Relaxed point defects in LiCaP (Pnma)

Each is one defect in a periodic cell, named by the atoms that it adds and removes. Nearby atoms may have rearranged, and its site needn't be the most stable one. Unless it was free, the lattice is the bulk crystal's, which may come from another functional.

One interstitial H atom (Ca16HLi16P16, charge +1), loosely relaxed in r2SCAN:
49
Lattice="-7.0568 0 7.7109 -7.0568 0 -7.7109 -7.0568 -8.382 0" pbc="T T T"
Li -13.044 -7.314 -7.193
Ca -10.667 -5.24 -6.19
Ca -7.101 -1.042 -5.476
P -12.211 -7.331 -4.642
P -12.168 -3.121 -4.624
Li -9.518 -3.181 -4.412
Li -11.587 -5.234 -3.337
Li -11.845 -1.041 -3.312
Li -4.584 -1.043 -3.331
P -8.934 -5.238 -3.065
P -8.953 -1.046 -3.097
H -7.497 -1.047 -3.026
Ca -13.954 -7.224 -2.299
Ca -6.896 -3.256 -2.3
Ca -14.004 -3.159 -2.327
Ca -17.533 -7.28 -1.496
Ca -10.464 -7.342 -1.524
Ca -10.477 -3.188 -1.497
P -12.458 -5.235 -0.78
P -5.401 -5.236 -0.777
P -12.435 -1.044 -0.8
P -5.438 -1.045 -0.812
Li -8.092 -5.258 -0.502
Li -15.147 -5.224 -0.501
Li -8.052 -1.051 -0.487
Li -13.052 -7.337 0.535
Li -13.045 -3.152 0.519
Li -5.995 -3.129 0.538
P -15.717 -7.332 0.785
P -8.664 -7.342 0.786
P -15.72 -3.136 0.787
P -8.661 -3.147 0.785
Ca -10.668 -5.238 1.519
Ca -10.655 -1.049 1.525
Ca -3.624 -1.05 1.491
Ca -14.187 -5.238 2.333
Ca -7.132 -5.23 2.333
Ca -7.16 -1.043 2.335
P -12.167 -7.348 3.085
P -12.211 -3.139 3.067
Li -16.591 -7.337 3.332
Li -9.519 -7.3 3.299
Li -9.534 -3.145 3.332
Li -11.584 -5.233 4.372
P -8.935 -5.24 4.648
P -8.932 -1.048 4.644
Ca -14.006 -7.32 5.384
Ca -10.464 -3.128 6.189
Li -8.093 -1.05 7.154

One interstitial H atom (Ca32HLi32P32, charge -1), relaxed in r2SCAN:
97
Lattice="7.0568 -8.382 7.7109 -7.0568 -8.382 7.7109 7.0568 -8.382 -7.7109" pbc="T T T"
Ca 6.931 -9.43 -5.388
P 8.934 -11.513 -4.669
Li 4.539 -11.531 -4.385
Li 4.54 -7.328 -4.385
P 5.111 -9.43 -3.099
Ca 7.142 -11.508 -2.336
Ca 3.609 -11.528 -1.523
Ca 3.61 -7.331 -1.523
P 1.619 -13.623 -0.801
P 8.676 -13.602 -0.787
P 1.618 -9.429 -0.779
P 1.62 -5.234 -0.802
Li 6.005 -13.61 -0.525
Li 5.937 -9.43 -0.539
Li 1.018 -15.72 0.513
Li 8.088 -15.7 0.516
Li 1.018 -11.534 0.536
Li 8.049 -11.531 0.515
Li 1.019 -7.323 0.536
Li 1.018 -3.138 0.512
P 5.42 -15.707 0.772
P 12.469 -15.726 0.785
P 5.384 -11.534 0.803
P 5.384 -7.326 0.803
Ca 3.428 -17.811 1.522
Ca 10.471 -17.811 1.52
Ca 3.4 -13.625 1.521
Ca 10.476 -13.609 1.51
Ca 3.41 -9.429 1.539
Ca 3.4 -5.234 1.52
Ca 6.958 -17.812 2.287
Ca 6.939 -13.624 2.337
Ca -0.108 -9.429 2.349
Ca 6.948 -9.43 2.296
Ca -0.11 -13.639 2.363
Ca -0.111 -5.22 2.363
P 1.877 -15.728 3.043
P 8.942 -19.911 3.06
P 8.942 -15.713 3.061
P 1.904 -11.537 3.094
P 8.942 -11.53 3.052
P 1.904 -7.322 3.094
Li 4.544 -19.914 3.335
Li 4.545 -15.71 3.334
Li -2.501 -11.518 3.329
Li 4.553 -11.536 3.338
Li -2.501 -7.339 3.329
Li 4.553 -7.323 3.339
Li 2.447 -17.812 4.338
Li 9.528 -17.812 4.369
Li 2.51 -13.676 4.416
Li 9.534 -13.618 4.369
Li 2.488 -9.429 4.393
Li 2.51 -5.183 4.415
P 5.161 -17.812 4.514
P 5.152 -9.43 4.638
P -1.922 -13.625 4.658
P 5.157 -13.632 4.655
P -1.899 -9.429 4.661
P -1.921 -5.233 4.659
Ca 7.138 -19.89 5.37
Ca 0.084 -15.733 5.374
Ca 7.137 -15.734 5.369
Ca 0.095 -11.541 5.379
Ca 7.152 -11.525 5.361
Ca 0.095 -7.318 5.379
Ca -3.437 -11.522 6.185
Ca 3.62 -11.542 6.185
Ca -3.437 -7.336 6.185
Ca 3.62 -7.316 6.185
Ca 3.651 -19.734 6.28
Ca 3.652 -15.892 6.279
P 1.416 -17.81 6.917
P 1.619 -13.639 6.924
P -5.436 -9.428 6.904
P 1.614 -9.429 6.921
Li 6.013 -21.999 7.195
H 4.125 -17.805 7.156
Li 5.874 -17.813 7.245
Li -1.052 -13.631 7.186
Li 6.013 -13.624 7.195
Li -1.047 -9.429 7.174
Li 6.009 -9.43 7.175
Li 0.992 -15.708 8.227
Li 1.031 -11.54 8.226
P -1.638 -11.535 8.482
P 5.412 -11.516 8.495
P 5.475 -19.977 8.584
P 5.475 -15.647 8.583
Ca 3.43 -17.813 9.142
Ca 3.42 -13.632 9.221
Ca -0.118 -13.616 10.048
P 1.885 -15.712 10.763
Li 2.495 -17.812 12.05
Li 2.476 -13.623 12.081
P -1.899 -13.609 12.365
Ca 0.095 -15.715 13.073

One interstitial H atom (Ca32HLi32P32, atomic moments summing to 0.4 μB), relaxed in r2SCAN:
97
Lattice="7.0568 -8.382 7.7109 -7.0568 -8.382 7.7109 7.0568 -8.382 -7.7109" pbc="T T T"
Ca 6.969 -9.431 -5.41
P 8.964 -11.55 -4.672
Li 4.551 -11.544 -4.397
Li 4.551 -7.317 -4.396
H 6.899 -9.432 -3.209
P 5.082 -9.43 -3.067
Ca 7.17 -11.514 -2.352
Ca 3.625 -11.538 -1.517
Ca 3.625 -7.322 -1.517
P 1.625 -13.618 -0.795
P 8.682 -13.616 -0.798
P 1.634 -9.429 -0.795
P 1.624 -5.241 -0.795
Li 6.025 -13.614 -0.529
Li 6.025 -9.431 -0.482
Li 1.032 -15.707 0.518
Li 8.089 -15.715 0.518
Li 1.031 -11.523 0.52
Li 8.084 -11.527 0.526
Li 1.031 -7.337 0.52
Li 1.032 -3.153 0.519
P 5.43 -15.714 0.786
P 12.475 -15.714 0.79
P 5.421 -11.525 0.796
P 5.421 -7.338 0.796
Ca 3.426 -17.813 1.531
Ca 10.47 -17.812 1.513
Ca 3.424 -13.617 1.518
Ca 10.471 -13.612 1.51
Ca 3.42 -9.431 1.523
Ca 3.424 -5.244 1.518
Ca 6.944 -17.813 2.324
Ca -0.106 -13.621 2.335
Ca 6.948 -13.622 2.334
Ca -0.11 -9.431 2.337
Ca 6.955 -9.431 2.342
Ca -0.106 -5.24 2.335
P 1.906 -15.693 3.037
P 8.955 -19.907 3.063
P 8.955 -15.719 3.063
P 1.895 -11.523 3.064
P 8.953 -11.528 3.07
P 1.894 -7.339 3.064
Li 4.551 -19.91 3.33
Li 4.55 -15.715 3.33
Li -2.496 -11.529 3.332
Li 4.559 -11.525 3.333
Li -2.496 -7.331 3.332
Li 4.559 -7.336 3.333
Li 2.359 -17.812 4.372
Li 9.435 -17.813 4.377
Li 2.492 -13.621 4.372
Li 9.543 -13.621 4.377
Li 2.487 -9.431 4.377
Li 2.492 -5.241 4.372
P 5.153 -17.812 4.639
P -1.906 -13.626 4.643
P 5.155 -13.621 4.647
P -1.906 -9.43 4.644
P 5.152 -9.431 4.648
P -1.906 -5.233 4.643
Ca 7.152 -19.913 5.375
Ca 0.114 -15.728 5.358
Ca 7.152 -15.711 5.375
Ca 0.1 -11.53 5.372
Ca 7.157 -11.525 5.378
Ca 0.101 -7.331 5.372
Ca 3.628 -19.895 6.185
Ca 3.627 -15.729 6.186
Ca -3.429 -11.524 6.192
Ca 3.628 -11.529 6.188
Ca -3.43 -7.336 6.192
Ca 3.628 -7.332 6.188
P 1.626 -13.625 6.913
P -5.434 -9.43 6.929
P 1.624 -9.43 6.914
P 1.622 -17.812 6.961
Li 6.015 -22.003 7.187
Li 6.018 -17.813 7.186
Li -1.032 -13.63 7.183
Li 6.015 -13.622 7.186
Li -1.039 -9.431 7.184
Li 6.015 -9.431 7.185
Li 1.027 -15.716 8.237
Li 1.033 -11.527 8.229
P 5.427 -19.907 8.495
P 5.427 -15.719 8.495
P -1.626 -11.53 8.497
P 5.419 -11.53 8.5
Ca 3.423 -17.812 9.243
Ca 3.414 -13.631 9.22
Ca -0.11 -13.622 10.044
P 1.896 -15.715 10.781
Li 2.487 -17.812 12.097
Li 2.487 -13.622 12.087
P -1.901 -13.621 12.357
Ca 0.1 -15.718 13.089
